Relaxed structures from a DFT study of a vacancy of As in BAs (F-43m)

They can include metastable forms and reference structures, such as a clean host or a free molecule. Learned potentials proposed many of the starting structures, and made any amorphous part.

A periodic cell (As127B128, net moment 1 μB), relaxed in r2SCAN:
255
Lattice="-9.5691 9.5691 9.5691 9.5691 -9.5691 9.5691 9.5691 9.5691 -9.5691" pbc="T T T"
As 8.373 8.375 -8.372
B 9.568 7.177 -7.177
B 7.178 9.572 -7.175
As 8.371 5.981 -5.982
As 13.153 5.979 -5.977
As 5.981 8.375 -5.98
B 4.784 4.784 -4.785
B 14.351 4.783 -4.782
B 7.176 7.177 -4.785
B 11.959 7.176 -4.782
B 4.785 9.571 -4.785
As 3.588 3.589 -3.589
As 5.981 5.98 -3.589
As 10.765 5.98 -3.588
As 3.589 8.374 -3.588
As 8.373 8.373 -3.588
As 5.981 10.768 -3.584
As 3.588 13.158 -3.587
B 4.784 2.393 -2.394
B 2.392 4.786 -2.393
B 7.178 4.783 -2.394
B 11.962 4.782 -2.391
B 4.785 7.177 -2.393
B 9.57 7.176 -2.394
B 2.392 9.569 -2.392
B 7.177 9.569 -2.392
B 4.783 11.962 -2.39
B 2.391 14.355 -2.392
As 3.589 1.196 -1.197
As 1.196 3.589 -1.196
As 5.982 3.586 -1.198
As 10.765 3.585 -1.197
As 3.589 5.981 -1.197
As 8.376 5.979 -1.2
As 1.195 8.373 -1.196
As 5.981 8.373 -1.196
As 3.587 10.765 -1.195
As 1.195 13.158 -1.196
As 5.978 13.158 -1.193
B -0.001 0.002 0.001
B 14.352 -0.001 -0.001
B 2.394 2.393 -0.001
B 7.179 2.389 -0.002
B 11.962 2.388 -0.001
B 0.002 4.787 0
B 4.788 4.784 -0.003
B 9.57 4.783 -0.001
B 2.393 7.177 -0.001
B 7.183 7.176 -0.007
B -0.001 9.57 0.001
B 4.783 9.568 0.001
B 2.39 11.962 0
B 7.174 11.961 0.002
B -0.001 14.353 0.001
B 4.781 14.353 0.004
As 3.588 -1.197 1.197
As 1.199 1.199 1.198
As 5.982 1.195 1.195
As 10.765 1.195 1.197
As 15.55 1.197 1.197
As -1.192 3.593 1.201
As 3.59 3.589 1.194
As 8.374 3.586 1.195
As 13.158 3.587 1.196
As 1.198 5.981 1.196
As 5.99 5.98 1.186
As 10.765 5.98 1.196
As -1.194 8.373 1.199
As 3.589 8.37 1.198
As 8.373 8.373 1.195
As 1.196 10.764 1.196
As 5.979 10.764 1.198
As -1.198 13.156 1.197
As 3.586 13.155 1.198
As 1.195 15.549 1.197
B 4.777 -2.393 2.399
B 9.567 -2.392 2.394
B 14.352 -2.39 2.391
B 2.392 0 2.393
B 7.177 -0.001 2.392
B 11.961 0.001 2.392
B 0.002 2.396 2.394
B 4.786 2.392 2.391
B 9.57 2.393 2.393
B 14.356 2.394 2.394
B -2.386 4.786 2.399
B 2.4 4.79 2.387
B 7.179 4.784 2.389
B 11.962 4.784 2.392
B 0.008 7.179 2.393
B 4.798 7.17 2.378
B 9.569 7.177 2.391
B -2.392 9.568 2.393
B 2.387 9.566 2.392
B 7.176 9.568 2.393
B -0.002 11.957 2.394
B 4.781 11.958 2.395
B 2.39 14.352 2.394
As 8.371 -3.589 3.589
As 13.157 -3.588 3.588
As 1.195 -1.196 3.589
As 5.979 -1.197 3.589
As 10.765 -1.196 3.589
As -1.193 1.202 3.593
As 3.589 1.197 3.587
As 8.373 1.196 3.588
As 13.158 1.197 3.589
As -3.584 3.593 3.593
As 1.214 3.607 3.602
As 5.982 3.589 3.586
As 10.765 3.589 3.589
As -1.175 5.999 3.611
As 3.596 5.982 3.581
As 8.373 5.981 3.587
As -3.587 8.373 3.591
As 1.202 8.352 3.604
As 5.978 8.37 3.588
As -1.193 10.756 3.593
As 3.586 10.758 3.591
As 8.371 10.765 3.589
As -3.589 13.156 3.587
As 1.195 13.154 3.589
As 5.978 13.155 3.591
B -0.071 4.704 4.715
B 2.479 7.22 4.698
B 9.568 -4.784 4.785
B 7.175 -2.392 4.786
B 11.961 -2.391 4.784
B 0 0 4.785
B 4.784 0 4.785
B 9.569 0 4.785
B -2.391 2.396 4.787
B 2.392 2.389 4.785
B 7.178 2.393 4.783
B 11.961 2.393 4.785
B -4.785 4.787 4.787
B 4.789 4.79 4.777
B 9.569 4.786 4.785
B -2.392 7.179 4.793
B 7.177 7.177 4.783
B -4.785 9.57 4.784
B 0.005 9.555 4.79
B 4.784 9.566 4.789
B -2.392 11.957 4.784
B 2.391 11.957 4.786
B -0.001 14.351 4.784
As 8.373 -5.98 5.981
As 5.979 -3.589 5.982
As 10.765 -3.587 5.981
As 3.587 -1.196 5.981
As 8.371 -1.195 5.98
As 1.196 1.197 5.981
As 5.979 1.199 5.977
As 10.765 1.196 5.981
As -1.183 3.607 6
As 3.575 3.607 5.962
As 8.373 3.589 5.98
As -3.589 5.981 5.983
As 5.981 5.981 5.979
As 10.765 5.982 5.981
As -5.981 8.373 5.981
As -1.182 8.352 5.987
As 3.573 8.352 5.975
As 8.372 8.373 5.981
As -3.589 10.764 5.981
As 1.196 10.758 5.981
As 5.981 10.764 5.981
As -1.196 13.154 5.98
As 3.587 13.154 5.982
B 9.569 -7.176 7.177
B 7.176 -4.785 7.178
B 4.784 -2.392 7.178
B 9.568 -2.391 7.177
B 2.391 0 7.176
B 7.175 0.002 7.177
B -0.001 2.389 7.177
B 4.782 2.396 7.175
B 9.568 2.393 7.177
B 2.462 4.704 7.247
B -2.398 4.79 7.185
B 7.176 4.787 7.175
B -4.786 7.177 7.179
B 4.783 7.179 7.169
B 9.568 7.178 7.178
B -7.177 9.569 7.177
B -2.393 9.566 7.172
B 2.386 9.555 7.171
B 7.176 9.57 7.177
B 0 11.957 7.176
B 4.783 11.957 7.178
B -0.088 7.22 7.264
As 8.373 -8.372 8.374
As 5.98 -5.982 8.374
As 3.589 -3.589 8.374
As 8.372 -3.588 8.373
As 1.196 -1.196 8.373
As 5.979 -1.194 8.373
As -1.198 1.197 8.375
As 3.584 1.202 8.369
As 8.371 1.197 8.373
As 1.177 3.607 8.36
As 5.976 3.593 8.369
As -5.982 5.981 8.374
As -1.205 5.982 8.381
As 3.566 5.999 8.351
As 8.372 5.981 8.374
As -8.373 8.374 8.374
As -3.587 8.37 8.374
As 1.19 8.352 8.358
As 5.978 8.373 8.371
As -1.194 10.758 8.371
As 3.584 10.756 8.369
B 7.178 -7.175 9.572
B 4.787 -4.785 9.572
B 2.392 -2.392 9.569
B 7.178 -2.39 9.57
B -0.001 0 9.569
B 4.783 0.003 9.568
B 2.389 2.396 9.568
B 7.174 2.394 9.568
B -0.009 4.79 9.574
B 4.778 4.787 9.563
B -7.178 7.177 9.571
B -2.407 7.17 9.584
B 2.384 7.179 9.569
B 7.175 7.179 9.568
B -4.785 9.568 9.569
B 0.004 9.566 9.57
As 5.984 -3.585 10.769
As 3.588 -1.194 10.765
As 1.192 1.199 10.764
As 5.979 1.197 10.765
As -1.199 3.589 10.767
As 3.583 3.593 10.761
As -3.599 5.98 10.775
As 1.193 5.981 10.766
As 5.976 5.985 10.762
As -1.198 8.37 10.764
As 3.586 8.373 10.763
B 4.785 -2.39 11.963
B 2.392 0.002 11.96
B -0.003 2.393 11.963
B 4.782 2.394 11.959
B -2.397 4.784 11.965
B 2.389 4.787 11.962
B 7.174 4.784 11.959
As 3.588 -3.588 13.157
As 1.195 -1.195 13.157
As 3.587 1.197 13.156
As 1.195 3.589 13.158
B 2.392 -2.391 14.353
B -0.001 0 14.354
B -2.393 2.393 14.355
B 2.391 2.393 14.354
As 1.196 1.196 15.55

A periodic cell (As127B128, charge -1), relaxed in r2SCAN:
255
Lattice="-9.5691 9.5691 9.5691 9.5691 -9.5691 9.5691 9.5691 9.5691 -9.5691" pbc="T T T"
As 8.374 8.376 -8.371
B 9.57 7.179 -7.174
B 7.18 9.575 -7.173
As 8.376 5.981 -5.977
As 13.153 5.98 -5.977
As 5.982 8.376 -5.979
B 4.786 4.784 -4.785
B 9.57 4.783 -4.783
B 14.351 4.782 -4.783
B 7.179 7.179 -4.783
B 4.784 9.57 -4.782
As 3.588 3.589 -3.589
As 5.982 5.981 -3.588
As 10.765 5.981 -3.588
As 3.588 8.373 -3.588
As 8.374 8.378 -3.588
As 5.98 10.768 -3.588
As 3.589 13.158 -3.588
B 2.392 4.785 -2.392
B 7.179 4.782 -2.394
B 11.959 4.783 -2.394
B 4.786 7.177 -2.392
B 9.57 7.179 -2.394
B 2.391 9.569 -2.391
B 7.178 9.574 -2.391
B 4.783 11.961 -2.39
B 2.391 14.354 -2.391
As 3.589 1.196 -1.196
As 1.196 3.589 -1.195
As 5.982 3.585 -1.198
As 10.765 3.584 -1.198
As 15.547 3.587 -1.196
As 3.589 5.98 -1.196
As 8.376 5.98 -1.2
As 13.153 5.981 -1.2
As 1.195 8.372 -1.195
As 5.982 8.375 -1.196
As 3.587 10.765 -1.195
As 1.195 13.158 -1.196
B 0.002 0.001 0.001
B 14.354 -0.001 0.001
B 2.394 2.392 0
B 7.18 2.386 -0.004
B 11.962 2.387 -0.001
B 0 4.786 0
B 4.787 4.782 -0.002
B 9.57 4.782 -0.002
B 14.348 4.786 -0.005
B 2.391 7.175 0
B 7.182 7.175 -0.005
B 4.782 9.566 0.002
B 2.389 11.96 0.001
B -0.001 14.353 0.002
B 4.782 14.351 0.003
As 3.588 -1.195 1.199
As 1.196 1.199 1.196
As 5.981 1.195 1.196
As 10.765 1.193 1.196
As 15.55 1.198 1.197
As -1.196 3.593 1.2
As 3.587 3.59 1.197
As 8.374 3.585 1.194
As 13.157 3.587 1.194
As 1.196 5.981 1.199
As 5.988 5.98 1.189
As 10.765 5.981 1.194
As -1.196 8.371 1.197
As 3.587 8.368 1.2
As 8.373 8.375 1.194
As 1.195 10.762 1.196
As 5.979 10.764 1.197
As -1.196 13.156 1.199
As 3.586 13.154 1.198
As 1.196 15.55 1.198
B 4.778 -2.394 2.398
B 9.569 -2.394 2.392
B 14.356 -2.39 2.394
B 2.393 0.005 2.394
B 7.178 -0.003 2.39
B 11.963 0 2.393
B 0.01 2.4 2.394
B 4.785 2.393 2.392
B 9.571 2.391 2.392
B 14.355 2.395 2.394
B 2.394 4.787 2.393
B 7.178 4.782 2.389
B 11.961 4.784 2.391
B -0.003 7.175 2.393
B 4.793 7.165 2.384
B 9.568 7.177 2.391
B 2.381 9.561 2.394
B 7.174 9.566 2.394
B -0.002 11.956 2.394
B 4.78 11.955 2.396
B -2.387 14.355 2.398
B 2.39 14.351 2.395
As 8.371 -3.589 3.588
As 13.158 -3.588 3.588
As 1.196 -1.191 3.59
As 5.978 -1.195 3.589
As 10.765 -1.197 3.588
As -1.193 1.208 3.592
As 3.584 1.207 3.593
As 8.373 1.196 3.587
As 13.158 1.197 3.589
As -3.585 3.593 3.589
As 1.192 3.618 3.605
As 5.979 3.59 3.589
As 10.765 3.589 3.588
As -1.196 5.982 3.589
As 3.587 5.979 3.589
As 8.372 5.98 3.587
As 1.199 8.344 3.605
As -3.588 8.371 3.589
As 5.976 8.368 3.589
As -1.193 10.754 3.593
As 3.584 10.753 3.592
As 8.371 10.765 3.589
As -3.587 13.156 3.589
As 1.195 13.153 3.59
As 5.978 13.154 3.59
B -0.075 4.747 4.71
B 2.467 7.215 4.71
B 9.568 -4.784 4.785
B 2.39 -2.39 4.787
B 7.175 -2.392 4.785
B 11.961 -2.392 4.785
B 0.001 0.007 4.786
B 4.782 0.005 4.784
B 9.569 0 4.784
B -2.391 2.4 4.795
B 2.388 2.41 4.789
B 7.177 2.392 4.782
B 11.962 2.393 4.785
B -4.785 4.786 4.785
B 4.783 4.787 4.783
B 9.569 4.785 4.784
B -2.392 7.175 4.783
B 7.176 7.175 4.785
B 0.003 9.551 4.789
B 4.782 9.561 4.795
B -2.391 11.956 4.784
B 2.39 11.954 4.786
As 8.372 -5.981 5.981
As 5.978 -3.588 5.981
As 10.765 -3.588 5.981
As 3.586 -1.191 5.981
As 8.372 -1.196 5.981
As 1.196 1.209 5.981
As 5.98 1.199 5.981
As 10.765 1.196 5.981
As -1.18 3.618 5.978
As 3.571 3.618 5.984
As 8.372 3.589 5.98
As -3.587 5.981 5.981
As 5.978 5.981 5.981
As 10.765 5.981 5.981
As -1.18 8.344 5.984
As 3.571 8.344 5.978
As -5.981 8.372 5.98
As 8.372 8.372 5.981
As -3.589 10.762 5.981
As 1.196 10.752 5.981
As 5.98 10.762 5.981
As -1.195 13.153 5.981
As 3.586 13.153 5.981
B 9.569 -7.176 7.178
B 7.175 -4.785 7.177
B 4.782 -2.39 7.176
B 9.568 -2.392 7.177
B 2.39 0.007 7.176
B 7.176 0.001 7.175
B 0.003 2.41 7.173
B 4.782 2.4 7.167
B 9.568 2.393 7.177
B -2.392 4.787 7.179
B 7.176 4.786 7.177
B -4.785 7.175 7.177
B 4.783 7.175 7.179
B 9.569 7.177 7.178
B -7.177 9.569 7.177
B -2.391 9.561 7.167
B 2.388 9.551 7.173
B 7.177 9.569 7.179
B -4.785 11.96 7.175
B 0.001 11.954 7.176
B 4.782 11.956 7.178
B 2.467 4.747 7.252
B -0.076 7.215 7.252
As 8.373 -8.372 8.374
As 8.371 -3.588 8.373
As 1.195 -1.191 8.371
As 5.978 -1.193 8.372
As -1.193 1.207 8.369
As 3.584 1.208 8.37
As 8.371 1.197 8.373
As -3.588 3.59 8.372
As 1.199 3.618 8.357
As 5.976 3.593 8.373
As -5.981 5.98 8.375
As -1.196 5.979 8.373
As 3.587 5.982 8.373
As 8.372 5.981 8.374
As 1.192 8.344 8.357
As -8.373 8.373 8.373
As -3.585 8.368 8.373
As 5.979 8.371 8.372
As -1.193 10.753 8.37
As 3.584 10.754 8.369
B 7.178 -7.174 9.572
B 2.39 -2.39 9.567
B 7.173 -2.39 9.568
B -0.002 0.005 9.568
B 4.78 0.006 9.566
B 9.566 0 9.569
B -2.394 2.393 9.57
B 2.381 2.4 9.568
B 7.174 2.395 9.567
B -0.003 4.787 9.569
B 4.793 4.797 9.578
B -7.177 7.177 9.571
B -2.401 7.165 9.578
B 2.394 7.175 9.569
B 7.178 7.179 9.572
B -4.783 9.566 9.567
B 0.01 9.561 9.568
As 5.972 -3.587 10.758
As 3.586 -1.193 10.764
As 1.195 1.199 10.765
As 5.979 1.198 10.765
As -1.196 3.59 10.765
As 3.587 3.593 10.761
As -3.597 5.98 10.773
As 1.196 5.981 10.763
As 5.988 5.982 10.773
As -1.196 8.368 10.761
As 3.587 8.371 10.764
B 7.168 -4.773 11.953
B 4.782 -2.39 11.959
B 2.389 0.001 11.961
B 7.175 -0.001 11.961
B -0.003 2.392 11.962
B 4.782 2.395 11.959
B -2.396 4.782 11.964
B 2.391 4.786 11.961
As 3.588 -3.588 13.157
As 1.195 -1.196 13.158
As 3.587 1.197 13.157
As 1.195 3.589 13.157
B 2.391 -2.392 14.353
B -0.001 0 14.354
B 4.783 0 14.352
B -2.393 2.391 14.356
B 2.391 2.393 14.353
As 1.196 1.196 15.55
